Relaxed structures: Pnma GdGaO3(001) on I-42d CuInS2(110)

2 cells of GdGaO3(001) on 2 of CuInS2(110), with [010] along [1-10]; the film is strained by +2.6% and +0.4% in the plane and −1.2% along its normal. The learned potential PET-MAD placed the film on the substrate, for up to three pairs of terminations. DFT then relaxed up to 6 Å on each side of the interface, with the rest of the substrate held and the rest of the film rigid, and the same atoms of each slab alone.

The interface (24 Cu, 28 Ga, 28 Gd, 24 In, 84 O and 48 S atoms), relaxed in r2SCAN+rVV10:
236
Lattice="4.4591 6.3681 0 -9.0945 6.3681 0 0 0 53.76" pbc="T T F"
S 1.046 3.769 6.748
S -1.272 10.137 6.748
S -1.075 0.843 6.872
S -3.393 7.211 6.872
Cu -0.854 2.984 7.548
In -5.427 5.997 7.48
In 1.35 5.997 7.48
Cu -3.172 9.352 7.548
Cu -4.719 3.312 8.73
Cu 2.058 3.312 8.73
S -2.435 3.916 8.817
S -4.753 10.284 8.817
In -9.027 6.399 8.897
In -2.251 6.399 8.897
S -6.765 7.344 9.037
S 0.012 7.344 9.037
S -5.639 4.064 10.722
S 1.138 4.064 10.722
In -1.183 3.179 10.832
Cu -5.688 6.367 10.832
Cu 1.089 6.367 10.832
In -3.501 9.547 10.832
S -3.504 7.072 10.957
S 3.273 7.072 10.957
S -6.908 7.072 12.668
S -0.131 7.072 12.668
Cu 0 0 12.781
In -4.547 3.184 12.781
In 2.229 3.184 12.781
Cu -2.318 6.368 12.781
S -2.231 4.072 12.894
S -4.549 10.441 12.894
S -1.072 0.888 14.612
S -3.39 7.256 14.612
Cu -1.159 3.184 14.725
In -5.706 6.368 14.725
In 1.071 6.368 14.725
Cu -3.477 9.552 14.725
S 1.028 3.888 14.838
S -1.29 10.256 14.838
S -2.36 3.888 16.555
S -4.678 10.256 16.555
In 0 0 16.668
Cu -4.547 3.184 16.668
Cu 2.23 3.184 16.668
In -2.318 6.368 16.668
S -6.778 7.256 16.781
S -0.001 7.257 16.781
S -5.619 4.072 18.499
S 1.157 4.073 18.499
In -1.159 3.184 18.612
Cu -5.706 6.368 18.612
Cu 1.071 6.368 18.612
In -3.477 9.552 18.612
S -3.519 7.072 18.725
S 3.257 7.072 18.725
S -6.908 7.072 20.442
S -0.131 7.072 20.442
Cu 0 0 20.555
In -4.547 3.184 20.555
In 2.23 3.184 20.555
Cu -2.318 6.368 20.555
S -2.231 4.072 20.668
S -4.549 10.441 20.668
S -1.072 0.888 22.386
S -3.39 7.256 22.386
Cu -1.159 3.184 22.499
In -5.706 6.368 22.499
In 1.071 6.368 22.499
Cu -3.477 9.552 22.499
S 1.028 3.888 22.612
S -1.29 10.256 22.612
S -2.392 3.891 24.282
S -4.688 10.227 24.301
In -2.276 6.367 24.429
Cu -6.846 9.499 24.406
Cu -4.583 3.225 24.474
In -4.652 12.699 24.456
S -6.8 7.235 24.567
S 0.026 7.304 24.573
S 1.176 4.177 26.137
In -1.039 3.143 26.21
S -5.699 4.16 26.27
In -3.495 9.479 26.337
Cu 1.134 6.46 26.429
Cu -5.809 6.457 26.493
S -3.561 7.018 26.451
S 3.369 7.058 26.604
Cu -2.387 6.06 28.131
Cu -8.571 6.348 28.147
S -2.323 3.781 28.198
In -0.325 9.314 28.177
S -0.206 6.87 28.297
S -4.53 10.473 28.326
In 2.032 3.597 28.374
S -6.595 7.45 28.416
O -2.203 8.922 29.639
O 0.352 2.988 29.67
O 2.126 5.387 29.671
O -4.182 6.019 29.709
Gd -1.836 1.651 30.14
O -0.03 0.337 30.32
O -4.272 3.31 30.257
Gd -4.324 8.183 30.336
Gd 0.073 5.04 30.589
Gd -6.134 4.69 30.719
Ga -3.12 4.926 30.75
Ga -7.701 8.066 30.68
Ga -5.47 11.303 30.745
Ga -0.936 8.037 30.76
O -6.207 9.429 31.014
O -1.772 6.331 31.181
O -1.882 3.574 31.503
O 0.808 7.375 31.528
O -6.541 6.742 31.619
O -3.781 10.647 31.566
O 0.516 2.089 32.347
O -4.25 5.127 32.29
O -1.517 9.02 32.295
O 3.006 5.612 32.396
O -4.065 7.929 32.606
O 0.439 4.785 32.752
Gd -3.864 3.028 33.135
Gd -8.466 6.285 33.091
Ga -0.776 3.234 33.211
Ga -5.367 6.484 33.211
Ga 1.479 6.45 33.213
Ga -3.151 9.653 33.207
Gd 2.3 3.459 33.301
Gd -2.273 6.678 33.408
O -2.025 1.764 33.704
O -6.645 4.98 33.725
O -1.958 4.529 34.211
O -0.148 7.119 34.219
O -6.44 7.743 34.262
O -4.706 10.216 34.259
O 0.332 2.98 34.843
O -4.191 6.171 34.8
O -2.454 8.65 34.806
O 2.089 5.501 34.856
O -4.349 3.39 35.301
O -8.896 6.574 35.301
Gd 0.011 5.079 35.724
Gd -4.536 8.262 35.724
Ga -3.076 4.861 35.823
Ga -7.623 8.045 35.823
Ga -0.846 8.044 35.824
Ga -5.393 11.228 35.824
Gd -1.615 1.459 35.927
Gd -6.162 4.643 35.927
O -1.802 6.331 36.348
O -6.349 9.515 36.348
O -1.915 3.534 36.842
O -6.463 6.718 36.842
O 0.765 7.404 36.848
O -3.782 10.588 36.848
O 0.36 1.943 37.416
O -4.187 5.127 37.416
O 3.038 5.812 37.41
O -1.509 8.996 37.41
O 0.471 4.739 37.911
O -4.076 7.923 37.911
Gd -3.888 3.051 38.333
Gd -8.435 6.235 38.333
Ga -0.802 3.268 38.435
Ga -5.349 6.452 38.435
Ga 1.427 6.452 38.435
Ga -3.12 9.636 38.435
Gd 2.285 3.486 38.534
Gd -2.263 6.67 38.534
O -2.076 1.798 38.958
O -6.623 4.982 38.958
O -1.963 4.594 39.452
O -0.182 7.092 39.459
O -6.51 7.778 39.452
O -4.73 10.276 39.459
O 0.311 3.003 40.026
O 2.091 5.5 40.02
O -4.236 6.187 40.026
O -2.456 8.684 40.02
O -4.349 3.39 40.52
O -8.896 6.574 40.52
Gd 0.011 5.079 40.943
Gd -4.536 8.262 40.943
Ga -3.076 4.861 41.042
Ga -7.623 8.045 41.042
Ga -0.846 8.044 41.043
Ga -5.393 11.228 41.043
Gd -1.615 1.459 41.146
Gd -6.162 4.643 41.146
O -1.802 6.331 41.567
O -6.349 9.515 41.567
O -1.915 3.534 42.061
O -6.463 6.718 42.061
O 0.765 7.404 42.067
O -3.782 10.588 42.067
O 0.31 1.93 42.62
O -4.237 5.114 42.62
O 3.056 5.868 42.616
O -1.491 9.052 42.616
O 0.508 4.719 43.102
O -4.039 7.903 43.102
Gd -3.888 3.052 43.519
Gd -8.435 6.236 43.519
Ga -0.771 3.251 43.642
Ga -5.319 6.435 43.642
Ga 1.446 6.421 43.646
Ga -3.101 9.605 43.646
Gd 2.284 3.467 43.8
Gd -2.263 6.651 43.8
O -2.103 1.795 44.188
O -6.65 4.979 44.188
O -1.965 4.529 44.506
O -0.166 7.089 44.513
O -6.512 7.713 44.506
O -4.713 10.273 44.513
O 0.363 2.934 45.262
O 2.132 5.457 45.261
O -4.185 6.118 45.262
O -2.415 8.641 45.261
O 0.097 0.257 45.931
O -4.451 3.441 45.931
Ga -2.935 4.78 46.144
Ga -0.73 7.93 46.143
Ga -7.482 7.964 46.144
Ga -5.277 11.114 46.143
Gd 0.008 5.07 46.239
Gd -4.539 8.254 46.239
Gd -1.808 1.594 46.323
Gd -6.355 4.778 46.323
O -1.837 6.355 46.559
O -6.384 9.539 46.559
O -1.702 3.661 47.053
O -6.249 6.845 47.053
O 0.743 7.155 47.053
O -3.804 10.339 47.053

The strained slab of Pnma GdGaO3(001) alone (28 Ga, 28 Gd and 84 O atoms), relaxed in r2SCAN+rVV10:
140
Lattice="4.4591 6.3681 0 -9.0945 6.3681 0 0 0 30.24" pbc="T T F"
O 0.132 2.85 6.45
O -4.415 6.034 6.45
O 2.155 5.74 6.451
O -2.393 8.924 6.451
O -4.283 3.35 7.007
O -8.831 6.534 7.007
Gd 0.215 4.944 7.198
Gd -4.332 8.128 7.198
Gd -1.602 1.473 7.3
Gd -6.149 4.657 7.3
Ga -3.194 4.941 7.382
Ga -7.741 8.126 7.382
Ga -0.948 8.15 7.382
Ga -5.495 11.334 7.382
O -1.706 6.291 7.593
O -6.253 9.475 7.593
O -1.936 3.634 8.265
O -6.483 6.818 8.265
O 0.712 7.416 8.266
O -3.835 10.6 8.266
O 0.387 2.033 9.017
O -4.16 5.217 9.017
O 3.012 5.78 9.017
O -1.535 8.964 9.017
O 0.487 4.756 9.374
O -4.06 7.94 9.374
Gd -3.876 3.066 9.748
Gd -8.423 6.25 9.748
Ga -0.803 3.287 9.906
Ga -5.35 6.471 9.906
Ga 1.426 6.469 9.902
Ga -3.122 9.653 9.902
Gd 2.311 3.476 10.009
Gd -2.236 6.66 10.009
O -2.059 1.792 10.384
O -6.606 4.976 10.384
O -1.906 4.568 10.922
O -0.157 7.069 10.924
O -6.454 7.752 10.922
O -4.704 10.253 10.924
O 0.365 2.996 11.498
O 2.101 5.473 11.498
O -4.182 6.18 11.498
O -2.446 8.657 11.498
O -4.339 3.396 11.978
O -8.886 6.58 11.978
Gd 0.021 5.084 12.4
Gd -4.526 8.268 12.4
Ga -3.066 4.866 12.5
Ga -0.836 8.05 12.501
Ga -7.613 8.05 12.5
Ga -5.383 11.234 12.501
Gd -1.605 1.465 12.604
Gd -6.152 4.649 12.604
O -1.792 6.337 13.024
O -6.339 9.521 13.024
O -1.905 3.54 13.519
O -6.453 6.724 13.519
O 0.775 7.41 13.525
O -3.772 10.594 13.525
O 0.37 1.949 14.093
O -4.177 5.133 14.093
O 3.048 5.818 14.087
O -1.499 9.002 14.087
O 0.481 4.745 14.588
O -4.066 7.929 14.588
Gd -3.878 3.057 15.009
Gd -8.425 6.241 15.009
Ga -0.792 3.273 15.112
Ga -5.339 6.457 15.112
Ga 1.437 6.457 15.111
Ga -3.11 9.641 15.111
Gd 2.295 3.492 15.211
Gd -2.253 6.676 15.211
O -2.066 1.804 15.635
O -6.613 4.988 15.635
O -1.953 4.6 16.129
O -0.172 7.098 16.136
O -6.5 7.784 16.129
O -4.72 10.282 16.136
O 0.321 3.009 16.703
O 2.101 5.505 16.697
O -4.226 6.193 16.703
O -2.446 8.689 16.697
O -4.339 3.396 17.197
O -8.886 6.58 17.197
Gd 0.021 5.084 17.619
Gd -4.526 8.268 17.619
Ga -3.066 4.866 17.719
Ga -0.836 8.05 17.72
Ga -7.613 8.05 17.719
Ga -5.383 11.234 17.72
Gd -1.605 1.465 17.823
Gd -6.152 4.649 17.823
O -1.792 6.337 18.243
O -6.339 9.521 18.243
O -1.905 3.54 18.738
O -6.453 6.724 18.738
O 0.775 7.41 18.744
O -3.772 10.594 18.744
O 0.32 1.936 19.297
O -4.227 5.12 19.297
O 3.066 5.873 19.293
O -1.481 9.057 19.293
O 0.518 4.724 19.779
O -4.029 7.908 19.779
Gd -3.878 3.058 20.196
Gd -8.425 6.242 20.196
Ga -0.761 3.256 20.318
Ga -5.309 6.44 20.318
Ga 1.456 6.426 20.322
Ga -3.091 9.611 20.322
Gd 2.294 3.473 20.477
Gd -2.253 6.657 20.477
O -2.093 1.801 20.864
O -6.64 4.985 20.864
O -1.955 4.535 21.183
O -0.156 7.094 21.19
O -6.502 7.719 21.183
O -4.703 10.278 21.19
O 0.373 2.94 21.938
O 2.142 5.462 21.938
O -4.175 6.124 21.938
O -2.405 8.646 21.938
O 0.107 0.263 22.608
O -4.441 3.446 22.608
Ga -2.925 4.786 22.821
Ga -0.72 7.936 22.82
Ga -7.472 7.97 22.821
Ga -5.267 11.12 22.82
Gd 0.018 5.076 22.916
Gd -4.529 8.26 22.916
Gd -1.798 1.6 23
Gd -6.345 4.784 23
O -1.827 6.36 23.236
O -6.374 9.544 23.236
O -1.692 3.667 23.729
O -6.239 6.851 23.729
O 0.753 7.161 23.73
O -3.794 10.345 23.73
